Relaxed point defects in COS (R3m)

Each is one defect in a periodic cell, named by the atoms that it adds and removes. Nearby atoms may have rearranged, and its site needn't be the most stable one. Unless it was free, the lattice is the bulk crystal's, which may come from another functional.

One O vacancy (C16O15S16, charge +2), loosely relaxed in r2SCAN+rVV10:
47
Lattice="6.0157 -3.4732 7.7619 -6.0157 -3.4732 7.7619 0 -6.9464 -7.7619" pbc="T T T"
S -0.018 -7.155 -3.601
O -0.097 -3.157 -2.908
O 3.394 -8.692 -2.563
C -0.245 -6.938 -2.076
O -0.406 -6.802 -0.929
S -5.468 -10.178 -0.292
C 0.553 -10.041 -0.113
C 3.073 -5.642 -0.087
S -2.654 -9.011 0.319
C 5.356 -9.594 0.403
S -0.091 -3.458 0.568
O 0.955 -9.797 0.96
O -3.56 -5.708 0.984
S 3.983 -9.066 1.072
O 3.264 -5.826 1.055
C -2.8 -8.929 1.865
C -0.359 -3.595 2.091
S 0.125 -6.959 2.367
C 4.591 -7.969 2.501
O -2.91 -8.849 3.024
O -0.578 -3.718 3.233
O 3.851 -7.84 3.412
S -3.557 -5.754 3.722
C -0.313 -6.743 3.838
C -5.57 -6.641 3.82
C -2.837 -12.221 4.051
S 0.164 -10.232 4.182
S 2.771 -5.088 4.427
O -0.678 -6.572 4.938
O -3.404 -2.591 4.999
C -3.473 -5.598 5.305
C 0.018 -10.3 5.721
C 3.092 -4.765 5.905
S -3.17 -8.915 6.155
S 2.79 -8.233 6.221
S 0.034 -3.413 6.223
O -3.441 -5.465 6.446
O -0.086 -10.359 6.889
O 3.343 -4.517 7.024
C 2.601 -8.767 7.656
S -0.295 -6.679 8.104
C -0.224 -7.085 9.598
S 0.184 -10.665 9.971
S 2.713 -5.349 10.137
S -3.12 -5.368 10.288
O -0.15 -7.416 10.722
C 2.661 -5.741 11.634

One O vacancy (C16O15S16, charge -2), loosely relaxed in r2SCAN+rVV10:
47
Lattice="6.0157 -3.4732 7.7619 -6.0157 -3.4732 7.7619 0 -6.9464 -7.7619" pbc="T T T"
C -0.144 -7.092 -7.408
S 0.099 -7.02 -4.157
C 0.002 -3.522 -3.836
O -2.917 -8.447 -2.68
O 0.115 -3.686 -2.684
O 3.035 -8.516 -2.618
C 0.036 -7.023 -2.602
O -0.023 -7.026 -1.432
C 2.895 -5.161 -0.041
S 3.01 -8.637 0.462
S -3.74 -9.144 0.665
S -0.105 -3.09 0.811
O 2.825 -5.135 1.125
O -0.176 -10.412 1.159
O -3.09 -5.198 1.151
S -0.124 -7.026 1.926
C -3.081 -8.745 2.036
C 2.896 -8.55 2.002
C 0.051 -3.697 2.224
O -2.797 -8.552 3.176
O 2.819 -8.502 3.168
O 0.132 -4.071 3.337
C -0.165 -7.011 3.479
C 3.061 -11.963 3.907
C -2.92 -12.174 3.99
S 0.029 -10.466 4.232
S -3.138 -5.026 4.316
O -0.214 -7.018 4.648
S 3.307 -5.073 4.67
C 0.035 -10.43 5.784
C -3.031 -5.151 5.855
S -3.021 -8.665 6.168
S 3.024 -8.392 6.212
C 3.741 -4.875 6.284
S 0.316 -3.703 6.254
S 5.521 -3.764 6.566
O 0.033 -10.387 6.952
O -2.941 -5.255 7.016
O 3.21 -5.233 7.325
C 2.975 -8.565 7.746
C 0.025 -3.557 7.769
S -0.06 -6.999 8.029
C 0.126 -6.916 9.565
S -0.093 -10.322 10.147
S 3.105 -5.034 10.113
S -2.88 -5.38 10.208
O 0.277 -6.845 10.719

F in place of one O atom (C16FO15S16, charge +1), loosely relaxed in r2SCAN+rVV10:
48
Lattice="6.0157 -3.4732 7.7619 -6.0157 -3.4732 7.7619 0 -6.9464 -7.7619" pbc="T T T"
F -0.005 -6.936 -7.04
S 0.004 -6.952 -3.397
O -3.138 -8.76 -2.683
O 3.141 -8.758 -2.684
O 0.002 -3.323 -2.683
C 0 -6.948 -1.842
O -0.003 -6.944 -0.674
C 0.001 -10.415 0.065
C -3 -5.213 0.058
C 3.002 -5.212 0.062
S -3.059 -8.716 0.403
S 3.067 -8.718 0.402
S 0.002 -3.405 0.409
O -0.001 -10.398 1.234
O -2.988 -5.22 1.227
O 2.987 -5.218 1.232
C -3.034 -8.693 1.959
C 3.04 -8.696 1.958
C -0.002 -3.438 1.965
S 0.007 -6.95 2.384
O -3.01 -8.674 3.126
O 3.014 -8.678 3.124
O -0.004 -3.471 3.131
C 0.007 -6.948 3.938
S 0.003 -10.514 4.327
S -3.082 -5.169 4.32
S 3.089 -5.168 4.321
O 0.007 -6.947 5.107
C 0.002 -10.549 5.878
C -3.128 -5.142 5.869
C 3.122 -5.146 5.872
S -2.991 -8.675 6.269
S 2.997 -8.675 6.266
S 0.003 -3.493 6.274
O 0.002 -10.597 7.047
O -3.178 -5.112 7.037
O 3.167 -5.119 7.04
S 0.004 -6.95 8.078
C 0 -6.946 9.62
S 0.004 -10.438 10.125
S -3.027 -5.2 10.123
S 3.027 -5.201 10.126
O -0.001 -6.944 10.794
C 0.002 -10.361 11.674
C -2.958 -5.238 11.673
C 2.958 -5.24 11.674
S -0.01 -6.933 13.532
C -0.009 -6.933 15.009

F in place of one O atom (C16FO15S16, charge -1), loosely relaxed in r2SCAN+rVV10:
48
Lattice="6.0157 -3.4732 7.7619 -6.0157 -3.4732 7.7619 0 -6.9464 -7.7619" pbc="T T T"
F -0.321 -7.045 -6.506
C 2.848 -8.585 -3.94
C -3.034 -8.688 -3.791
C -0.006 -3.508 -3.831
S -0.082 -6.934 -3.582
O 2.873 -8.616 -2.766
O -0.012 -3.545 -2.664
O -2.985 -8.657 -2.623
C -0.049 -6.925 -2.035
O -0.021 -6.923 -0.865
C 0.001 -10.402 -0.004
C 3.018 -5.224 0.052
S 3.108 -8.748 0.322
S -0.026 -3.499 0.447
S -3.111 -8.701 0.582
O -3.072 -5.171 1.094
O 0.011 -10.423 1.165
O 3.035 -5.222 1.221
C 3.02 -8.696 1.863
C -0.063 -3.568 1.991
C -2.886 -8.522 2.095
S 0.104 -6.941 2.22
O 2.981 -8.674 3.034
O -0.082 -3.598 3.162
O -2.736 -8.416 3.256
C 0.043 -6.943 3.766
S -3.089 -5.15 4.22
S -0.047 -10.54 4.316
S 3.081 -5.131 4.368
O 0 -6.945 4.935
C -2.97 -5.21 5.773
C -0.008 -10.475 5.864
C 2.987 -5.214 5.913
S 2.981 -8.702 6.137
S -0.006 -3.432 6.208
S -3.011 -8.699 6.267
O -2.834 -5.279 6.929
O 0.025 -10.399 7.029
O 2.88 -5.303 7.073
C 2.961 -8.671 7.687
C -5.376 -3.842 7.965
S -0.041 -6.936 8.065
C -0.165 -6.901 9.613
S -3.321 -4.999 10.045
S 0.003 -10.433 10.144
S 2.941 -5.236 10.183
O -0.264 -6.874 10.776
S 0.011 -7.017 14.241

F in place of one O atom (C16FO15S16, atomic moments summing to 0.6 μB), loosely relaxed in r2SCAN+rVV10:
48
Lattice="6.0157 -3.4732 7.7619 -6.0157 -3.4732 7.7619 0 -6.9464 -7.7619" pbc="T T T"
F -0.211 -6.944 -6.651
C 2.926 -8.642 -3.925
C -3.054 -8.708 -3.802
C 0.005 -3.465 -3.826
S -0.048 -6.931 -3.51
O 2.947 -8.661 -2.756
O 0.004 -3.475 -2.657
O -3.035 -8.693 -2.633
C -0.043 -6.924 -1.954
O -0.041 -6.92 -0.786
C -0.012 -10.4 0.028
C 3.021 -5.217 0.053
S 3.021 -8.702 0.353
S -0.004 -3.465 0.431
S -3.086 -8.718 0.455
O -3.04 -5.216 1.13
O -0.023 -10.405 1.197
O 3.034 -5.207 1.222
C 3.004 -8.696 1.905
C -2.997 -8.658 2.009
C -0.018 -3.487 1.985
S 0.044 -6.94 2.289
O 2.997 -8.696 3.074
O -2.914 -8.602 3.174
O -0.031 -3.51 3.153
C 0.013 -6.944 3.841
S -3.018 -5.208 4.24
S -0.032 -10.457 4.318
S 3.025 -5.192 4.349
O -0.012 -6.948 5.01
C -2.964 -5.225 5.789
C -0.005 -10.429 5.869
C 2.984 -5.234 5.9
S 2.984 -8.69 6.172
S 0.003 -3.448 6.239
S -3.008 -8.7 6.261
O 0.019 -10.404 7.037
O -2.911 -5.246 6.956
O 2.95 -5.271 7.067
C 2.979 -8.689 7.723
C -5.636 -3.704 7.712
S -0.014 -6.937 8.126
C -0.113 -6.909 9.671
S -3.11 -5.149 10.046
S 0.004 -10.402 10.148
S 2.941 -5.252 10.173
O -0.19 -6.886 10.837
S -0.043 -6.954 13.975

F in place of one O atom (C16FO15S16, charge +1), relaxed in HSE06:
48
Lattice="6.0157 -3.4732 7.7619 -6.0157 -3.4732 7.7619 0 -6.9464 -7.7619" pbc="T T T"
F -0.002 -6.939 -7.032
S 0.004 -6.952 -3.394
O -3.127 -8.755 -2.694
O 3.13 -8.753 -2.695
O 0.002 -3.335 -2.693
C 0.001 -6.948 -1.848
O -0.002 -6.944 -0.688
C 0.001 -10.42 0.065
C -3.004 -5.21 0.058
C 3.007 -5.209 0.061
S -3.048 -8.709 0.424
S 3.053 -8.709 0.422
S 0.001 -3.419 0.428
O 0 -10.405 1.227
O -2.993 -5.216 1.22
O 2.994 -5.214 1.224
C -3.024 -8.689 1.974
C 3.03 -8.691 1.972
C -0.002 -3.452 1.978
S 0.005 -6.949 2.376
O -3.002 -8.67 3.133
O 3.006 -8.674 3.131
O -0.005 -3.481 3.137
C 0.006 -6.948 3.921
S 0.001 -10.478 4.322
S -3.053 -5.185 4.316
S 3.058 -5.183 4.317
O 0.006 -6.946 5.084
C 0.002 -10.517 5.867
C -3.099 -5.157 5.861
C 3.096 -5.161 5.863
S -2.993 -8.676 6.277
S 2.997 -8.676 6.274
S 0.002 -3.492 6.281
O 0.002 -10.583 7.029
O -3.166 -5.118 7.022
O 3.155 -5.125 7.024
S 0 -6.947 8.092
C 0.001 -6.946 9.63
S 0.003 -10.462 10.129
S -3.049 -5.185 10.127
S 3.047 -5.188 10.128
O -0.001 -6.944 10.797
C 0.003 -10.371 11.671
C -2.966 -5.234 11.668
C 2.967 -5.236 11.67
S -0.01 -6.936 13.548
C -0.006 -6.938 15.025

F in place of one O atom (C16FO15S16, atomic moments summing to 0.6 μB), relaxed in HSE06:
48
Lattice="6.0157 -3.4732 7.7619 -6.0157 -3.4732 7.7619 0 -6.9464 -7.7619" pbc="T T T"
F -0.207 -6.93 -6.665
C 2.928 -8.646 -3.922
C -3.048 -8.705 -3.805
C 0.002 -3.467 -3.826
S -0.045 -6.933 -3.504
O 2.945 -8.662 -2.761
O 0.002 -3.475 -2.664
O -3.03 -8.69 -2.644
C -0.042 -6.927 -1.958
O -0.041 -6.921 -0.797
C -0.013 -10.401 0.031
C 3.017 -5.216 0.052
S 3.017 -8.698 0.365
S -0.005 -3.463 0.442
S -3.088 -8.72 0.465
O -3.038 -5.218 1.127
O -0.025 -10.406 1.193
O 3.029 -5.207 1.214
C 3.003 -8.697 1.909
C -2.986 -8.652 2.005
C -0.02 -3.495 1.987
S 0.04 -6.942 2.301
O 2.996 -8.697 3.071
O -0.029 -3.511 3.148
O -2.915 -8.606 3.164
C 0.009 -6.947 3.846
S -3.022 -5.206 4.241
S -0.032 -10.458 4.323
S 3.023 -5.192 4.351
O -0.014 -6.95 5.008
C -2.964 -5.228 5.786
C -0.007 -10.427 5.869
C 2.987 -5.231 5.896
S 2.985 -8.691 6.181
S 0.003 -3.447 6.247
S -3.014 -8.702 6.269
O -2.915 -5.246 6.946
O 0.016 -10.405 7.03
O 2.958 -5.264 7.056
C 2.981 -8.692 7.727
C -5.632 -3.703 7.713
S -0.013 -6.938 8.127
C -0.104 -6.91 9.67
S -3.117 -5.146 10.057
S 0.004 -10.406 10.152
S 2.947 -5.249 10.172
O -0.18 -6.886 10.829
S -0.053 -6.952 13.992

F in place of one O atom (C16FO15S16, charge -1), loosely relaxed in HSE06:
48
Lattice="6.0157 -3.4732 7.7619 -6.0157 -3.4732 7.7619 0 -6.9464 -7.7619" pbc="T T T"
F -0.325 -7.031 -6.507
C 2.835 -8.575 -3.945
C -3.037 -8.69 -3.788
C -0.001 -3.508 -3.831
S -0.078 -6.935 -3.586
O 2.868 -8.61 -2.781
O -0.006 -3.547 -2.67
O -2.988 -8.66 -2.628
C -0.046 -6.928 -2.04
O -0.024 -6.924 -0.877
C -0.002 -10.401 0.004
C 3.016 -5.223 0.052
S 3.091 -8.738 0.333
S -0.029 -3.507 0.452
S -3.106 -8.696 0.568
O -3.079 -5.172 1.087
O 0.006 -10.42 1.166
O 3.033 -5.219 1.214
C 3.023 -8.701 1.871
C -0.052 -3.562 1.99
C -2.906 -8.54 2.085
S 0.108 -6.942 2.228
O 2.983 -8.679 3.036
O -2.772 -8.439 3.24
O -0.069 -3.594 3.155
C 0.046 -6.945 3.772
S -3.096 -5.15 4.223
S -0.045 -10.539 4.327
S 3.088 -5.131 4.372
O 0.001 -6.947 4.933
C -2.969 -5.212 5.765
C -0.008 -10.473 5.871
C 2.994 -5.214 5.913
S 2.98 -8.701 6.143
S -0.004 -3.43 6.222
S -3.015 -8.703 6.269
O -2.832 -5.282 6.913
O 0.024 -10.396 7.029
O 2.894 -5.297 7.067
C 2.956 -8.671 7.688
C -5.385 -3.834 7.993
S -0.034 -6.937 8.074
C -0.159 -6.895 9.616
S -3.311 -5 10.041
S 0.007 -10.429 10.147
S 2.939 -5.242 10.191
O -0.255 -6.865 10.771
S 0.032 -7.028 14.253
